Relaxed surfaces of PdSn3Ca24O32 (Pm-3m)

Miller indices refer to the conventional cell with roughly a = 9.5 Å. A slab's termination, or an adsorbate's site, needn't be the most stable one. Unless it was free, the lattice is the bulk crystal's, which may come from another functional.

A (100) slab (48 Ca, 64 O, 2 Pd and 6 Sn atoms), relaxed in r2SCAN with the first 60 atoms held:
120
Lattice="9.4993 0 0 0 9.4993 0 0 0 31.9134" pbc="T T F"
O 0 0 12.223
O 4.75 4.75 12.253
Ca 2.359 0 12.513
Ca 7.14 0 12.513
Ca 0 2.359 12.513
O 2.371 2.371 12.526
Ca 4.75 2.373 12.527
O 7.128 2.371 12.526
Ca 2.373 4.75 12.527
Ca 7.127 4.75 12.527
Ca 0 7.14 12.513
O 2.371 7.128 12.526
Ca 4.75 7.127 12.527
O 7.128 7.128 12.526
O 4.75 0 12.799
O 0 4.75 12.799
O 2.644 0 14.904
Sn 4.75 0 14.904
O 6.855 0 14.904
O 4.75 2.099 14.904
Ca 2.373 2.373 14.904
Ca 7.127 2.373 14.904
O 0 2.644 14.904
Sn 0 4.75 14.904
O 2.099 4.75 14.904
O 7.4 4.75 14.904
O 0 6.855 14.904
Ca 2.373 7.127 14.904
Ca 7.127 7.127 14.904
O 4.75 7.4 14.904
O 4.75 0 17.009
O 0 4.75 17.009
Ca 2.359 0 17.295
Ca 7.14 0 17.295
Ca 0 2.359 17.295
O 2.371 2.371 17.283
Ca 4.75 2.373 17.281
O 7.128 2.371 17.283
Ca 2.373 4.75 17.281
Ca 7.127 4.75 17.281
Ca 0 7.14 17.295
O 2.371 7.128 17.283
Ca 4.75 7.127 17.281
O 7.128 7.128 17.283
O 0 0 17.585
O 4.75 4.75 17.555
Pd 0 0 19.654
O 2.069 0 19.654
O 7.431 0 19.654
O 0 2.069 19.654
Ca 2.359 2.359 19.654
Ca 7.14 2.359 19.654
O 4.75 2.644 19.654
O 2.644 4.75 19.654
Sn 4.75 4.75 19.654
O 6.855 4.75 19.654
O 4.75 6.855 19.654
Ca 2.359 7.14 19.654
Ca 7.14 7.14 19.654
O 0 7.431 19.654
O 4.75 0 7.606
O 0 4.75 7.606
Ca 4.75 2.298 7.837
Ca 2.298 4.75 7.837
Ca 7.201 4.75 7.837
Ca 4.75 7.201 7.837
Ca 2.427 0 7.865
Ca 7.072 0 7.865
Ca 0 2.427 7.865
O 2.37 2.37 7.859
O 7.13 2.37 7.859
Ca 0 7.072 7.865
O 2.37 7.13 7.859
O 7.13 7.13 7.859
O 0 0 8.036
O 4.75 4.75 7.994
Pd 0 0 10.143
O 4.75 2.651 10.15
O 2.651 4.75 10.15
Sn 4.75 4.75 10.128
O 6.848 4.75 10.15
O 4.75 6.848 10.15
O 2.064 0 10.158
O 7.435 0 10.158
O 0 2.064 10.158
Ca 2.361 2.361 10.163
Ca 7.138 2.361 10.163
Ca 2.361 7.138 10.163
Ca 7.138 7.138 10.163
O 0 7.435 10.158
O 0 0 21.718
O 4.75 4.75 21.75
Ca 2.348 0 22.009
Ca 7.151 0 22.009
Ca 0 2.348 22.009
Ca 4.75 2.384 22.024
Ca 2.384 4.75 22.024
Ca 7.115 4.75 22.024
Ca 4.75 7.115 22.024
Ca 0 7.151 22.009
O 4.75 0 22.143
O 2.372 2.372 22.073
O 7.127 2.372 22.073
O 0 4.75 22.143
O 2.372 7.127 22.073
O 7.127 7.127 22.073
Sn 4.75 0 24.2
Sn 0 4.75 24.2
O 2.707 0 24.361
O 6.792 0 24.361
O 4.75 2.037 24.373
O 0 2.707 24.361
O 2.037 4.75 24.373
O 7.462 4.75 24.373
O 0 6.792 24.361
O 4.75 7.462 24.373
Ca 2.372 2.372 24.48
Ca 7.127 2.372 24.48
Ca 2.372 7.127 24.48
Ca 7.127 7.127 24.48

A (100) slab (48 Ca, 64 O, 2 Pd and 6 Sn atoms), relaxed in r2SCAN with the first 60 atoms held:
120
Lattice="9.4993 0 0 0 9.4993 0 0 0 31.9498" pbc="T T F"
O 2.644 0 12.26
Sn 4.75 0 12.26
O 6.855 0 12.26
O 4.75 2.099 12.26
Ca 2.373 2.373 12.26
Ca 7.127 2.373 12.26
O 0 2.644 12.26
Sn 0 4.75 12.26
O 2.099 4.75 12.26
O 7.4 4.75 12.26
O 0 6.855 12.26
Ca 2.373 7.127 12.26
Ca 7.127 7.127 12.26
O 4.75 7.4 12.26
O 4.75 0 14.365
O 0 4.75 14.365
O 2.371 2.371 14.638
Ca 4.75 2.373 14.637
O 7.128 2.371 14.638
Ca 2.373 4.75 14.637
Ca 7.127 4.75 14.637
O 2.371 7.128 14.638
Ca 4.75 7.127 14.637
O 7.128 7.128 14.638
Ca 2.359 0 14.65
Ca 7.14 0 14.65
Ca 0 2.359 14.65
Ca 0 7.14 14.65
O 0 0 14.941
O 4.75 4.75 14.91
Pd 0 0 17.009
O 2.069 0 17.009
O 7.431 0 17.009
O 0 2.069 17.009
Ca 2.359 2.359 17.009
Ca 7.14 2.359 17.009
O 4.75 2.644 17.009
O 2.644 4.75 17.009
Sn 4.75 4.75 17.009
O 6.855 4.75 17.009
O 4.75 6.855 17.009
Ca 2.359 7.14 17.009
Ca 7.14 7.14 17.009
O 0 7.431 17.009
O 0 0 19.078
O 4.75 4.75 19.108
Ca 2.359 0 19.368
Ca 7.14 0 19.368
Ca 0 2.359 19.368
O 2.371 2.371 19.38
Ca 4.75 2.373 19.382
O 7.128 2.371 19.38
Ca 2.373 4.75 19.382
Ca 7.127 4.75 19.382
Ca 0 7.14 19.368
O 2.371 7.128 19.38
Ca 4.75 7.127 19.382
O 7.128 7.128 19.38
O 4.75 0 19.654
O 0 4.75 19.654
Ca 2.347 2.347 7.437
Ca 7.152 2.347 7.437
Ca 2.347 7.152 7.437
Ca 7.152 7.152 7.437
O 4.75 2.706 7.536
O 2.706 4.75 7.536
O 6.793 4.75 7.536
O 4.75 6.793 7.536
O 2.027 0 7.597
O 7.472 0 7.597
O 0 2.027 7.597
O 0 7.472 7.597
Pd 0 0 7.713
Sn 4.75 4.75 7.684
O 0 0 9.668
O 4.75 4.75 9.747
O 2.372 2.372 9.843
O 7.127 2.372 9.843
O 2.372 7.127 9.843
O 7.127 7.127 9.843
Ca 2.401 0 9.867
Ca 7.098 0 9.867
Ca 0 2.401 9.867
Ca 4.75 2.37 9.877
Ca 2.37 4.75 9.877
Ca 7.129 4.75 9.877
Ca 0 7.098 9.867
Ca 4.75 7.129 9.877
O 4.75 0 10.161
O 0 4.75 10.161
O 2.652 0 21.76
Sn 4.75 0 21.779
O 6.847 0 21.76
O 4.75 2.095 21.764
Ca 2.374 2.374 21.751
Ca 7.125 2.374 21.751
O 0 2.652 21.76
Sn 0 4.75 21.779
O 2.095 4.75 21.764
O 7.405 4.75 21.764
O 0 6.847 21.76
Ca 2.374 7.125 21.751
Ca 7.125 7.125 21.751
O 4.75 7.405 21.764
O 4.75 0 23.917
O 0 4.75 23.917
Ca 2.303 0 24.08
Ca 7.196 0 24.08
Ca 0 2.303 24.08
O 2.375 2.375 24.06
Ca 4.75 2.447 24.081
O 7.125 2.375 24.06
Ca 2.447 4.75 24.081
Ca 7.052 4.75 24.081
O 2.375 7.125 24.06
Ca 4.75 7.052 24.081
O 7.125 7.125 24.06
Ca 0 7.196 24.08
O 0 0 24.345
O 4.75 4.75 24.349
